Relaxed structures from a DFT study of Ge on Al's site in Al7BN8 (Cm)

They can include metastable forms and reference structures, such as a clean host or a free molecule. Learned potentials proposed many of the starting structures, and made any amorphous part.

A periodic cell (Al41B6GeN48, charge -1), relaxed in r2SCAN:
96
Lattice="9.7657 0 0.0055 4.8829 -9.1373 0.0027 -0.0177 0 -10.5579" pbc="T T T"
Ge 9.921 -9.136 -10.548
Al 5.005 -6.092 -10.524
N 12.897 -6.14 -10.503
N 8.013 -2.996 -10.506
Al 9.888 -3.046 -10.522
N 3.149 -0.001 -10.527
Al 9.698 0 -10.488
N 5.521 -7.62 -9.64
Al 7.374 -7.622 -9.616
N 10.412 -7.602 -9.634
Al 2.498 -4.63 -9.628
N 10.377 -4.602 -9.627
N 5.496 -4.536 -9.629
Al 7.381 -4.507 -9.624
Al 2.492 -1.518 -9.618
N 5.526 -1.533 -9.639
N 10.404 -1.517 -9.637
Al 12.376 -7.732 -9.547
Al 7.491 -1.406 -9.549
Al 4.869 -7.665 -7.875
Al 9.749 -1.473 -7.872
N 7.952 -7.752 -7.793
Al 9.875 -7.612 -7.825
N 3.028 -4.626 -7.793
Al 4.937 -4.605 -7.845
N 7.913 -4.513 -7.789
Al 9.82 -4.532 -7.843
Al 4.993 -1.525 -7.828
N 3.071 -1.387 -7.795
N 12.75 -7.273 -7.688
N 7.864 -1.865 -7.691
Al 7.47 -0.001 -7.177
N 5.528 -6.131 -7
Al 7.37 -6.129 -6.973
N 10.562 -6.046 -6.997
B 12.22 -6.018 -6.964
N 5.68 -3.091 -6.997
B 7.336 -3.122 -6.966
Al 2.486 -3.01 -6.977
N 10.411 -3.005 -6.997
N 0.868 -0.001 -7
B 2.474 -0.001 -7
N 5.585 0.001 -7.012
N 12.746 -6.041 -5.355
N 7.863 -3.097 -5.358
N 3.011 -0.001 -5.39
Al 4.877 -6.097 -5.279
Al 9.885 -6.075 -5.252
Al 5.003 -3.063 -5.253
Al 9.76 -3.04 -5.276
Al 0.129 0.001 -5.273
Al 4.913 0.001 -5.302
N 8.026 0 -5.338
N 8.009 -6.101 -5.236
N 3.127 -3.037 -5.24
Al 7.379 -7.594 -4.366
N 10.387 -7.634 -4.371
Al 12.274 -7.644 -4.432
Al 2.496 -1.545 -4.368
N 5.504 -1.502 -4.373
Al 7.391 -1.494 -4.434
N 5.503 -7.596 -4.349
N 5.494 -4.602 -4.34
Al 7.375 -4.614 -4.336
Al 2.493 -4.523 -4.339
N 10.377 -4.535 -4.337
N 10.386 -1.54 -4.347
N 12.808 -7.735 -2.589
Al 4.96 -7.633 -2.573
Al 9.831 -7.581 -2.609
Al 4.963 -4.561 -2.566
Al 9.845 -4.576 -2.564
Al 4.948 -1.556 -2.611
Al 9.845 -1.504 -2.571
N 7.927 -1.405 -2.591
N 7.925 -7.492 -2.513
N 7.927 -4.695 -2.488
N 3.045 -4.444 -2.492
N 3.042 -1.647 -2.517
N 10.561 -9.136 -1.778
B 7.399 -0.002 -1.81
N 5.715 -6.089 -1.726
B 7.349 -6.079 -1.699
N 10.439 -6.101 -1.713
Al 12.286 -6.127 -1.681
B 2.466 -3.06 -1.702
N 5.555 -3.036 -1.715
Al 7.401 -3.013 -1.683
N 10.597 -3.047 -1.723
N 0.662 0 -1.682
Al 2.494 -0.001 -1.706
N 7.848 -0.001 -0.341
N 7.893 -6.085 -0.112
N 3.01 -3.054 -0.115
Al 9.791 -6.085 0.005
Al 4.908 -3.053 0.003

A periodic cell (Al41B6GeN48, atomic moments summing to 0.4 μB), relaxed in r2SCAN:
96
Lattice="9.7657 0 0.0055 4.8829 -9.1373 0.0027 -0.0177 0 -10.5579" pbc="T T T"
Al 5.006 -6.088 -10.53
N 12.895 -6.119 -10.514
N 8.013 -3.018 -10.518
Al 9.89 -3.048 -10.527
N 3.142 0 -10.531
Ge 5.024 0.001 -10.545
Al 9.728 0 -10.515
Al 12.342 -7.659 -9.588
N 5.507 -7.627 -9.638
Al 7.367 -7.625 -9.624
N 10.404 -7.598 -9.634
Al 2.496 -4.619 -9.633
N 10.377 -4.6 -9.627
N 5.496 -4.536 -9.629
Al 7.38 -4.519 -9.631
Al 2.485 -1.514 -9.626
N 5.52 -1.538 -9.638
Al 7.459 -1.479 -9.591
N 10.39 -1.509 -9.634
Al 4.911 -7.639 -7.863
Al 9.793 -1.499 -7.859
N 7.941 -7.747 -7.8
Al 9.857 -7.617 -7.825
N 3.032 -4.656 -7.794
Al 4.944 -4.597 -7.847
N 7.917 -4.483 -7.792
Al 9.828 -4.541 -7.844
Al 4.976 -1.52 -7.828
N 3.06 -1.392 -7.801
N 12.776 -7.36 -7.728
N 7.891 -1.779 -7.732
Al 7.438 -0.001 -7.083
N 5.537 -6.116 -6.997
Al 7.378 -6.111 -6.972
N 10.575 -6.066 -7.005
B 12.221 -6.046 -6.974
N 5.692 -3.071 -7.007
B 7.337 -3.093 -6.975
Al 2.493 -3.027 -6.975
N 10.419 -3.021 -6.993
N 0.851 0 -7.006
B 2.469 -0.002 -6.998
N 5.572 0 -7.004
N 12.747 -6.062 -5.372
N 7.863 -3.076 -5.375
N 3.001 -0.001 -5.4
Al 4.88 -6.096 -5.278
Al 9.896 -6.081 -5.251
Al 5.012 -3.057 -5.253
Al 9.761 -3.041 -5.274
Al 0.131 0.001 -5.265
Al 4.901 0 -5.29
N 8.023 -0.001 -5.301
N 8.019 -6.099 -5.243
N 3.136 -3.038 -5.246
N 5.503 -7.593 -4.351
Al 7.38 -7.59 -4.368
N 10.389 -7.639 -4.363
Al 12.274 -7.646 -4.4
Al 2.497 -4.527 -4.352
Al 2.496 -1.548 -4.37
N 5.506 -1.498 -4.365
Al 7.391 -1.493 -4.402
N 5.498 -4.6 -4.347
Al 7.379 -4.612 -4.35
N 10.381 -4.537 -4.345
N 10.385 -1.543 -4.348
N 12.808 -7.742 -2.552
Al 4.963 -7.629 -2.575
Al 9.832 -7.579 -2.603
Al 4.964 -4.56 -2.573
Al 9.845 -4.577 -2.571
Al 4.948 -1.557 -2.604
Al 9.847 -1.508 -2.572
N 7.926 -1.396 -2.553
N 7.927 -7.49 -2.515
N 7.927 -4.699 -2.501
N 3.045 -4.442 -2.503
N 3.042 -1.649 -2.517
N 10.571 -9.136 -1.756
B 7.394 0 -1.772
N 5.714 -6.089 -1.729
B 7.346 -6.083 -1.708
N 10.437 -6.097 -1.711
Al 12.282 -6.109 -1.688
B 2.464 -3.058 -1.71
N 5.554 -3.039 -1.713
Al 7.399 -3.031 -1.692
N 10.597 -3.047 -1.726
N 0.665 0.001 -1.692
Al 2.497 -0.001 -1.718
N 7.86 0 -0.248
N 7.885 -6.09 -0.111
N 3.002 -3.05 -0.113
Al 9.78 -6.077 0.001
Al 4.897 -3.06 -0.001

A periodic cell (Al41B6GeN48, charge -1), relaxed in r2SCAN:
96
Lattice="9.7657 0 0.0055 4.8829 -9.1373 0.0027 -0.0177 0 -10.5579" pbc="T T T"
N 7.991 -9.135 -10.509
Al 4.855 -3.046 -10.547
N 8.004 -3.041 -10.532
Al 9.881 -3.047 -10.495
Al -0.011 -0.003 -10.524
Al 4.984 -0.005 -10.538
N 5.488 -7.596 -9.683
Al 7.381 -7.574 -9.679
N 10.377 -7.593 -9.711
Al 12.21 -7.553 -9.708
Al 2.456 -4.604 -9.639
N 10.336 -4.616 -9.625
N 5.477 -4.542 -9.639
Al 7.358 -4.54 -9.642
N 5.483 -1.55 -9.639
Al 7.365 -1.552 -9.638
Al 2.492 -1.48 -9.58
N 10.378 -1.497 -9.592
N 8.076 -7.329 -8.051
Ge 4.761 -7.769 -7.876
Al 9.86 -7.562 -7.908
N 12.573 -7.315 -7.863
Al 4.921 -4.605 -7.866
Al 9.753 -4.579 -7.851
N 3.013 -4.691 -7.806
N 7.851 -4.378 -7.782
N 7.874 -1.656 -7.792
Al 5.013 -1.523 -7.839
Al 9.794 -1.518 -7.812
N 3.125 -1.508 -7.737
B 12.13 -6.04 -7.056
N 10.439 -9.107 -7.013
Al 12.312 -9.073 -7.027
N 5.487 -6.165 -7.028
Al 7.359 -6.07 -7.028
N 10.552 -6.043 -6.99
Al 2.456 -3.112 -6.958
N 5.687 -3.075 -7.001
B 7.315 -3.059 -7.007
N 10.381 -3.101 -6.997
B 2.465 -0.563 -6.657
N 1.079 -0.462 -6.714
N 12.742 -6.104 -5.369
N 7.861 -3.061 -5.39
Al 4.862 -6.142 -5.284
N 7.985 -6.119 -5.273
Al 9.866 -6.107 -5.259
Al 4.994 -3.068 -5.256
Al 9.757 -3.069 -5.268
N 3.088 -0.108 -5.294
Al 4.952 -0.021 -5.28
N 8.014 -0.01 -5.262
N 3.112 -3.08 -5.229
Al 0.121 -0.068 -5.204
Al 12.259 -7.652 -4.367
N 5.505 -7.634 -4.356
Al 7.39 -7.633 -4.39
N 10.384 -7.647 -4.352
Al 2.479 -4.574 -4.355
N 5.484 -4.627 -4.377
Al 7.366 -4.619 -4.384
Al 7.39 -1.515 -4.369
N 10.364 -4.569 -4.342
Al 2.475 -1.622 -4.288
N 10.356 -1.609 -4.258
N 5.518 -1.533 -4.349
Al 4.959 -7.641 -2.575
Al 9.831 -7.616 -2.582
Al 4.944 -4.564 -2.597
Al 9.827 -4.581 -2.573
Al 4.961 -1.548 -2.576
N 12.803 -7.752 -2.517
N 7.917 -7.514 -2.538
N 7.909 -4.687 -2.548
N 3.031 -4.446 -2.514
N 3.041 -1.675 -2.472
Al 9.82 -1.533 -2.513
N 7.909 -1.4 -2.503
N 5.693 -6.089 -1.764
B 7.333 -6.071 -1.737
N 10.417 -6.098 -1.729
Al 12.256 -6.093 -1.714
B 2.451 -3.05 -1.683
N 5.535 -3.063 -1.71
Al 7.376 -3.056 -1.698
N 10.584 -3.063 -1.691
N 0.658 -0.008 -1.692
Al 2.5 -0.009 -1.683
N 5.701 -0.013 -1.74
B 7.337 -0.014 -1.718
N 7.843 -6.056 -0.214
N 2.974 -3.042 -0.09
N 7.876 -0.001 -0.115
Al 5.004 -6.063 -0.005
Al 9.735 -6.099 -0.014
N 12.901 -6.066 -0.001

A periodic cell (Al41B6GeN48, charge -2, atomic moments summing to 0.4 μB), relaxed in r2SCAN:
96
Lattice="9.7657 0 0.0055 4.8829 -9.1373 0.0027 -0.0177 0 -10.5579" pbc="T T T"
N 8 -9.136 -10.508
Al 4.983 -6.079 -10.544
N 12.882 -6.103 -10.543
Al 4.864 -3.043 -10.545
N 7.998 -3.018 -10.52
Al 9.875 -3.047 -10.494
Al 5.002 -0.006 -10.545
Al 9.721 -0.001 -10.5
N 5.494 -7.606 -9.654
Al 7.384 -7.582 -9.659
N 10.4 -7.603 -9.706
Al 12.253 -7.641 -9.655
Al 2.459 -4.626 -9.632
N 10.336 -4.617 -9.624
N 5.475 -4.542 -9.639
Al 7.358 -4.53 -9.638
Al 2.494 -1.482 -9.582
N 5.494 -1.549 -9.643
Al 7.394 -1.478 -9.605
N 10.381 -1.507 -9.595
N 8.094 -7.345 -8.036
Ge 4.703 -7.774 -7.851
Al 9.888 -7.555 -7.904
Al 4.92 -4.598 -7.86
N 12.563 -7.219 -7.818
N 3.012 -4.646 -7.802
Al 9.749 -4.573 -7.847
N 7.852 -4.404 -7.782
Al 5.031 -1.52 -7.842
Al 9.766 -1.514 -7.819
N 7.862 -1.76 -7.738
N 3.139 -1.497 -7.744
Al 12.348 -9.08 -7.127
N 10.456 -9.105 -7.022
N 5.496 -6.135 -7.019
Al 7.359 -6.081 -7.028
N 10.548 -6.019 -6.976
B 12.136 -5.988 -7.031
Al 2.45 -3.084 -6.955
N 5.68 -3.081 -6.995
B 7.32 -3.08 -7.004
N 10.377 -3.096 -6.993
B 2.469 -0.558 -6.671
N 1.083 -0.47 -6.73
N 12.743 -6.076 -5.353
N 7.858 -3.086 -5.371
Al 4.863 -6.134 -5.288
N 7.981 -6.12 -5.263
Al 9.859 -6.095 -5.256
Al 4.988 -3.074 -5.256
Al 9.751 -3.066 -5.264
N 3.091 -0.103 -5.3
Al 4.961 -0.02 -5.295
N 7.999 -0.013 -5.301
N 3.105 -3.074 -5.221
Al 0.106 -0.052 -5.238
N 5.505 -7.633 -4.361
Al 7.387 -7.636 -4.389
N 10.379 -7.642 -4.364
Al 12.259 -7.648 -4.404
N 5.48 -4.624 -4.359
Al 7.362 -4.625 -4.367
N 5.513 -1.536 -4.359
Al 7.387 -1.519 -4.4
Al 2.477 -4.566 -4.338
N 10.363 -4.563 -4.329
Al 2.469 -1.61 -4.293
N 10.354 -1.593 -4.27
N 12.801 -7.746 -2.562
Al 4.954 -7.646 -2.58
Al 9.83 -7.616 -2.591
Al 4.942 -4.57 -2.582
Al 9.824 -4.583 -2.562
Al 4.956 -1.55 -2.587
N 7.916 -7.517 -2.535
N 7.906 -4.692 -2.529
N 3.028 -4.449 -2.496
N 3.036 -1.678 -2.474
Al 9.815 -1.527 -2.522
N 7.907 -1.416 -2.549
N 5.692 -6.097 -1.75
N 5.686 -0.015 -1.767
B 7.34 -0.02 -1.765
B 7.335 -6.074 -1.724
N 10.418 -6.103 -1.726
Al 12.26 -6.117 -1.703
B 2.453 -3.056 -1.676
N 5.534 -3.061 -1.712
N 10.58 -3.062 -1.692
Al 7.377 -3.043 -1.692
N 0.654 -0.008 -1.684
Al 2.495 -0.012 -1.676
N 7.862 -0.013 -0.256
N 7.85 -6.06 -0.202
N 2.979 -3.052 -0.086
Al 9.749 -6.112 -0.003

A periodic cell (Al104B15GeN120, charge +1), relaxed in r2SCAN:
240
Lattice="9.7746 -9.1373 5.2844 -9.7746 -9.1373 -5.2844 4.8652 -9.1373 -10.5552" pbc="T T T"
Al 0.06 -22.856 -13.136
Al 0.066 -19.788 -13.136
N -1.858 -19.662 -13.076
N -1.855 -16.882 -13.077
Al 0.077 -16.764 -13.135
Ge -4.836 -16.749 -13.14
Al 0.067 -13.692 -13.138
N 0.81 -21.322 -12.292
B -2.393 -18.268 -12.283
N 0.649 -18.277 -12.271
N -4.23 -15.233 -12.279
Al -2.361 -15.226 -12.261
N 0.808 -15.228 -12.292
N 2.971 -21.324 -10.674
N -1.914 -18.274 -10.69
N 2.969 -15.229 -10.679
N -1.914 -12.182 -10.681
Al -0.008 -18.276 -10.554
Al -0.014 -12.183 -10.556
N 3.13 -24.372 -10.531
Al 0.122 -21.323 -10.535
N 3.127 -18.276 -10.534
Al -4.902 -15.225 -10.534
N -1.758 -15.227 -10.534
Al 0.126 -15.228 -10.532
N 3.128 -12.184 -10.535
N 5.503 -25.914 -9.631
Al 2.483 -22.877 -9.645
N 5.49 -22.821 -9.631
N 0.605 -19.774 -9.636
Al 2.486 -19.765 -9.644
N 5.488 -19.825 -9.632
N 0.604 -16.778 -9.636
Al 2.486 -16.785 -9.645
N -4.277 -16.725 -9.644
Al -2.391 -16.719 -9.644
N 5.486 -16.726 -9.634
N -4.274 -13.73 -9.644
Al -2.39 -13.733 -9.642
N 0.605 -13.679 -9.635
Al 2.486 -13.675 -9.645
N 5.487 -13.731 -9.631
N 0.602 -10.685 -9.636
Al 2.479 -10.7 -9.648
N 5.49 -10.631 -9.632
Al 4.948 -22.831 -7.863
Al 0.068 -19.808 -7.858
Al 4.953 -19.782 -7.855
Al 9.834 -19.81 -7.854
Al 4.951 -16.764 -7.855
Al 0.068 -16.741 -7.857
Al 9.832 -16.741 -7.852
Al -4.811 -13.691 -7.859
Al 0.068 -13.72 -7.857
Al 4.953 -13.698 -7.852
Al -4.814 -10.67 -7.86
Al 0.063 -10.652 -7.858
Al 4.935 -10.699 -7.867
N 3.036 -22.975 -7.789
N 7.917 -22.721 -7.797
N 7.915 -19.925 -7.795
N 3.036 -19.674 -7.8
N 3.033 -16.879 -7.8
N -1.851 -16.627 -7.803
N 7.916 -16.626 -7.797
N -1.85 -13.831 -7.8
N 7.917 -13.83 -7.798
N 3.034 -13.583 -7.798
N -6.732 -10.785 -7.804
N 3.03 -10.793 -7.803
N -1.85 -10.534 -7.801
N 3.039 -7.517 -7.814
N 0.656 -21.321 -6.995
Al 2.494 -21.311 -6.977
N 5.703 -21.324 -7.009
B 7.336 -21.316 -6.992
N 10.421 -21.32 -6.987
N 0.82 -18.274 -7.015
B 2.449 -18.273 -6.997
N 5.539 -18.274 -6.989
Al 7.379 -18.274 -6.979
N 10.584 -18.276 -7.009
N -4.065 -15.228 -7.019
B -2.434 -15.228 -6.999
N 0.656 -15.231 -6.993
Al 2.496 -15.232 -6.981
N 5.701 -15.23 -7.01
B 7.331 -15.229 -6.995
N 10.421 -15.23 -6.985
B -7.316 -12.181 -7.003
N -4.226 -12.181 -6.996
Al -2.386 -12.183 -6.982
N 0.818 -12.185 -7.015
B 2.446 -12.196 -6.995
N 5.542 -12.181 -6.988
Al 7.384 -12.185 -6.978
Al 2.484 -9.173 -6.971
N -4.062 -9.136 -7.019
B -2.433 -9.138 -6.998
N 0.655 -9.135 -6.997
N 5.692 -9.136 -7.013
N 2.977 -18.274 -5.399
N 12.744 -18.279 -5.394
N -1.907 -15.229 -5.402
N 7.858 -15.229 -5.395
N -6.788 -12.183 -5.404
N 2.976 -12.184 -5.399
N -1.907 -9.136 -5.399
N 2.98 -6.086 -5.405
N 3.136 -21.318 -5.254
Al 0.128 -18.274 -5.258
Al 4.876 -18.272 -5.274
N 8.015 -18.274 -5.252
Al 9.887 -18.276 -5.253
Al -0.008 -15.23 -5.278
N 3.133 -15.229 -5.255
Al 5.009 -15.229 -5.253
Al 9.754 -15.228 -5.273
Al -4.888 -12.184 -5.279
N -1.749 -12.184 -5.256
Al 0.127 -12.185 -5.257
Al 4.875 -12.188 -5.272
N 8.019 -12.184 -5.253
N -6.628 -9.141 -5.263
Al -4.747 -9.141 -5.262
Al -0.01 -9.139 -5.277
N 3.132 -9.138 -5.255
Al 0.124 -6.09 -5.255
Al 5.011 -21.314 -5.25
Al 5.001 -9.141 -5.228
N 0.615 -19.822 -4.358
Al 2.496 -19.827 -4.365
N 5.497 -19.769 -4.354
Al 7.378 -19.764 -4.362
Al -2.391 -16.784 -4.37
N 5.497 -16.777 -4.355
Al 7.376 -16.783 -4.363
N 0.615 -16.727 -4.358
Al 2.496 -16.72 -4.366
Al 12.241 -16.729 -4.394
N -4.27 -13.681 -4.36
Al -2.389 -13.675 -4.368
N 0.613 -13.734 -4.358
Al 2.494 -13.741 -4.365
N 5.497 -13.681 -4.354
Al 7.378 -13.674 -4.362
N -4.27 -10.687 -4.359
Al -2.388 -10.695 -4.366
N 5.5 -10.688 -4.358
Al 7.384 -10.695 -4.361
Al -7.265 -10.631 -4.371
N 0.612 -10.635 -4.359
Al 2.492 -10.633 -4.361
Al -7.226 -7.646 -4.376
N -4.273 -7.588 -4.362
Al -2.388 -7.582 -4.366
N 0.612 -7.639 -4.361
Al 2.488 -7.648 -4.363
N 0.613 -4.543 -4.358
Al 2.491 -4.526 -4.358
N 10.377 -16.727 -4.348
N 10.381 -13.735 -4.35
Al 0.073 -16.764 -2.584
Al 9.834 -16.761 -2.571
Al 4.96 -16.74 -2.578
Al 0.076 -13.694 -2.583
Al 4.959 -13.717 -2.576
Al 9.838 -13.692 -2.574
Al 0.078 -10.674 -2.579
Al 4.962 -10.652 -2.575
Al 0.078 -7.602 -2.579
Al 4.962 -7.625 -2.573
Al 0.077 -4.58 -2.578
N -1.843 -16.878 -2.523
N 7.924 -16.875 -2.516
N 3.042 -16.626 -2.519
N 3.041 -13.834 -2.519
N -1.84 -13.582 -2.521
N 7.925 -13.58 -2.518
N -1.839 -10.788 -2.521
N 7.926 -10.785 -2.518
N 3.045 -10.535 -2.521
N 3.045 -7.737 -2.524
N -1.839 -7.489 -2.522
N -1.84 -4.695 -2.522
N 3.045 -4.444 -2.52
N 0.667 -18.271 -1.713
Al 2.51 -18.275 -1.706
Al -2.379 -15.229 -1.709
N 0.829 -15.233 -1.736
B 2.462 -15.23 -1.722
N 5.549 -15.229 -1.714
Al 7.388 -15.226 -1.699
N 10.605 -15.227 -1.729
B 12.217 -15.174 -1.681
B -2.425 -12.185 -1.72
N 0.666 -12.186 -1.714
Al 2.507 -12.183 -1.703
N 5.711 -12.184 -1.734
B 7.341 -12.182 -1.713
Al -2.375 -9.139 -1.705
N 0.826 -9.138 -1.737
B 2.456 -9.137 -1.719
N 5.547 -9.138 -1.714
Al 7.389 -9.137 -1.699
B -2.424 -6.092 -1.72
N 0.663 -6.091 -1.715
Al 2.504 -6.091 -1.701
Al -2.378 -3.046 -1.706
N 0.828 -3.043 -1.736
N 2.988 -15.229 -0.117
N 7.869 -12.182 -0.116
N 2.986 -9.137 -0.122
Al 0.136 -15.21 0.007
Al 4.893 -15.225 0.001
N 8.025 -15.229 0.027
Al 0.005 -12.18 0
N 3.144 -12.181 0.023
Al 5.022 -12.182 0.025
Al 9.768 -12.181 0.006
Al 0.14 -9.138 0.023
Al 4.886 -9.137 0.003
N 8.025 -9.137 0.026
Al 0.005 -6.091 0.002
N 3.143 -6.092 0.023
Al 5.021 -6.092 0.026
Al 0.14 -3.049 0.021
Al -0.005 -0.022 -0.012
Al 2.51 -13.67 0.912
N 5.505 -13.731 0.924
Al 7.387 -13.737 0.917
Al 2.505 -10.691 0.913
N 5.504 -10.634 0.923
Al 7.385 -10.626 0.916
Al 2.503 -7.582 0.913
N 5.503 -7.641 0.925
Al 2.503 -4.602 0.913
Al 9.852 -10.648 2.703
N 7.935 -10.534 2.761
B 7.347 -9.141 3.554

A periodic cell (Al104B15GeN120, charge -1), relaxed in r2SCAN:
240
Lattice="9.7746 -9.1373 5.2844 -9.7746 -9.1373 -5.2844 4.8652 -9.1373 -10.5552" pbc="T T T"
N -1.685 -16.435 -13.335
Ge -5.021 -16.894 -13.15
Al 0.057 -22.85 -13.143
Al 0.027 -13.704 -13.121
N -1.762 -19.795 -13.022
N 0.83 -21.326 -12.289
N 0.646 -18.238 -12.294
N -4.291 -15.287 -12.317
Al -2.416 -15.181 -12.311
N 0.866 -15.202 -12.284
B -2.434 -18.848 -11.945
N 2.979 -21.312 -10.688
N 2.989 -15.221 -10.671
N -1.926 -12.186 -10.672
N 3.107 -24.335 -10.564
N -1.809 -18.376 -10.584
Al 0.05 -18.282 -10.553
Al -4.924 -15.262 -10.575
N -1.772 -15.246 -10.565
Al 0.113 -15.235 -10.556
Al -0.027 -12.183 -10.556
Al 0.109 -21.316 -10.537
N 3.119 -18.268 -10.541
N 3.129 -12.175 -10.528
Al 4.862 -9.129 -10.525
N 5.486 -25.869 -9.668
Al 2.466 -22.854 -9.658
N -4.268 -16.754 -9.655
Al -2.385 -16.757 -9.682
N -4.288 -13.755 -9.66
Al -2.404 -13.757 -9.661
N 5.481 -22.81 -9.638
N 0.63 -19.787 -9.628
Al 2.5 -19.766 -9.645
N 5.476 -19.818 -9.635
N 0.615 -16.769 -9.636
Al 2.492 -16.772 -9.647
N 5.485 -16.729 -9.635
N 0.595 -13.685 -9.646
Al 2.479 -13.673 -9.649
N 5.492 -13.735 -9.637
N 0.599 -10.683 -9.643
Al 2.479 -10.689 -9.636
N 5.501 -10.623 -9.603
Al 4.912 -22.87 -7.87
Al 0.065 -19.802 -7.856
Al 4.941 -19.794 -7.853
Al 4.939 -16.778 -7.858
Al 0.06 -16.739 -7.864
Al 9.825 -16.74 -7.852
Al -4.815 -13.697 -7.873
Al 0.061 -13.72 -7.867
Al 4.924 -13.734 -7.867
Al -4.818 -10.669 -7.859
Al 0.076 -10.634 -7.861
N 2.796 -7.286 -7.87
N 2.993 -22.913 -7.815
N 7.878 -22.624 -7.769
N 7.903 -19.899 -7.801
Al 9.818 -19.809 -7.848
N 3.027 -19.66 -7.796
N 3.025 -16.879 -7.801
N -1.856 -16.638 -7.816
N 7.908 -16.637 -7.796
N 7.916 -13.875 -7.796
N -1.859 -13.84 -7.811
N 3.012 -13.601 -7.811
N -6.735 -10.776 -7.79
N 3.009 -10.819 -7.791
Al 4.928 -10.677 -7.824
N -1.846 -10.534 -7.809
N 0.639 -21.303 -6.98
Al 2.478 -21.294 -6.971
N 5.674 -21.333 -7.017
B 7.323 -21.322 -7.012
N 10.413 -21.318 -6.987
N 0.809 -18.269 -7.013
B 2.444 -18.272 -7
N 5.525 -18.284 -6.99
Al 7.364 -18.276 -6.978
N 10.575 -18.273 -7.009
N 5.69 -15.258 -7.018
N -4.07 -15.234 -7.026
B -2.439 -15.235 -7.014
N 0.642 -15.231 -6.997
Al 2.481 -15.235 -6.985
B 7.321 -15.249 -7.003
N 10.413 -15.224 -6.996
N 5.513 -12.262 -7.001
Al 7.351 -12.272 -6.959
B -7.316 -12.168 -6.986
N -4.228 -12.187 -7.004
Al -2.385 -12.183 -6.996
N 0.802 -12.184 -7.024
B 2.436 -12.176 -7.007
N -4.062 -9.141 -7.02
B -2.425 -9.135 -7.004
N 0.688 -9.121 -7.014
Al 2.56 -9.078 -7.036
N 5.963 -9.615 -6.719
N 2.968 -18.273 -5.398
N 12.729 -18.257 -5.379
N -1.914 -15.231 -5.406
N 7.836 -15.239 -5.398
N -6.784 -12.17 -5.383
N 2.967 -12.183 -5.407
N -1.873 -9.141 -5.419
N 2.958 -6.076 -5.383
Al 5.001 -21.33 -5.258
Al 0.122 -18.273 -5.253
Al 4.869 -18.282 -5.272
N 7.995 -18.285 -5.254
Al 9.867 -18.279 -5.257
Al -0.013 -15.229 -5.281
N 3.124 -15.232 -5.262
Al 5.003 -15.241 -5.258
Al 9.727 -15.215 -5.287
Al -4.887 -12.176 -5.284
N -1.75 -12.182 -5.269
Al 0.126 -12.179 -5.269
Al 4.871 -12.2 -5.278
Al -4.744 -9.126 -5.254
Al 0.021 -9.13 -5.301
N 3.134 -9.128 -5.27
N 3.124 -21.309 -5.248
N 8.003 -12.215 -5.232
Al 5.007 -9.194 -5.213
N -6.629 -9.12 -5.233
Al 0.123 -6.066 -5.246
Al 2.489 -19.823 -4.351
N 5.485 -19.782 -4.354
Al 7.366 -19.775 -4.362
Al -2.394 -16.784 -4.369
N 5.491 -16.786 -4.355
Al 7.375 -16.794 -4.355
N 0.605 -16.724 -4.357
Al 2.489 -16.719 -4.363
N 10.316 -16.716 -4.384
Al 12.182 -16.671 -4.419
N -4.272 -13.678 -4.367
Al -2.391 -13.668 -4.38
N 0.607 -13.728 -4.373
Al 2.49 -13.733 -4.38
N 5.481 -13.7 -4.351
N 10.36 -13.728 -4.354
N -4.254 -10.685 -4.368
Al -2.373 -10.682 -4.385
N 0.615 -10.632 -4.368
Al 2.496 -10.623 -4.38
Al -7.256 -7.563 -4.405
N -4.191 -7.593 -4.404
Al -2.347 -7.586 -4.384
N 0.611 -7.63 -4.367
Al 2.491 -7.633 -4.379
Al 2.496 -4.532 -4.36
N 0.606 -19.815 -4.345
Al 7.353 -13.698 -4.348
Al 7.353 -10.754 -4.293
N 5.469 -10.741 -4.274
Al -7.257 -10.607 -4.317
N 0.616 -4.527 -4.339
Al 0.073 -16.758 -2.573
Al 4.956 -16.741 -2.575
Al 9.852 -16.742 -2.577
Al 0.073 -13.686 -2.596
Al 4.951 -13.719 -2.572
Al 9.801 -13.658 -2.576
Al -4.744 -10.651 -2.578
Al 0.077 -10.661 -2.59
Al -4.774 -7.552 -2.636
Al 0.086 -7.596 -2.586
Al 4.963 -7.635 -2.589
Al 0.084 -4.566 -2.566
N -1.848 -16.871 -2.525
N 7.925 -16.875 -2.513
N 3.038 -16.63 -2.528
N 3.035 -13.809 -2.548
N -1.841 -13.572 -2.54
N 7.898 -13.574 -2.508
N -1.842 -10.772 -2.532
N 7.921 -10.805 -2.48
Al 4.936 -10.665 -2.529
N 3.025 -10.525 -2.517
N 3.044 -7.739 -2.528
N -1.818 -7.479 -2.529
N -1.825 -4.675 -2.512
N 3.044 -4.433 -2.511
N 0.814 -15.212 -1.756
B 12.124 -15.158 -1.799
N 0.657 -18.266 -1.695
Al 2.502 -18.267 -1.679
Al -2.386 -15.213 -1.729
B 2.462 -15.199 -1.728
N 5.544 -15.229 -1.713
Al 7.385 -15.229 -1.687
N 10.516 -15.166 -1.724
B -2.419 -12.182 -1.722
N 0.656 -12.176 -1.725
Al 2.496 -12.179 -1.706
N 5.698 -12.196 -1.699
B 7.328 -12.188 -1.686
Al -2.376 -9.113 -1.719
N 0.827 -9.131 -1.74
B 2.456 -9.137 -1.724
N 5.542 -9.139 -1.702
Al 7.382 -9.142 -1.695
B -2.412 -6.065 -1.711
N 0.673 -6.087 -1.717
Al 2.512 -6.089 -1.706
Al -2.385 -3.039 -1.698
N 0.83 -3.032 -1.719
N 2.981 -15.188 -0.211
N 7.858 -12.189 -0.092
N 2.982 -9.134 -0.119
Al 0.118 -15.199 0
Al 4.881 -15.241 0.01
N 8.03 -15.212 0.035
Al 0.008 -12.179 -0.005
N 3.128 -12.178 0.024
Al 5.003 -12.193 0.047
Al 9.759 -12.178 0.023
Al 0.133 -9.134 0.015
Al 4.88 -9.137 0.011
N 8.018 -9.139 0.031
Al 0.013 -6.09 -0.001
N 3.142 -6.093 0.023
Al 5.018 -6.092 0.019
Al 0.146 -3.033 0.044
Al 2.503 -13.68 0.919
N 5.485 -13.739 0.943
Al 7.371 -13.742 0.939
Al 2.494 -10.687 0.914
N 5.496 -10.635 0.931
Al 7.378 -10.628 0.927
Al 2.5 -7.584 0.914
N 5.499 -7.638 0.926
Al 2.505 -4.6 0.915
Al 9.847 -10.638 2.721
N 7.927 -10.524 2.772
B 7.34 -9.133 3.567
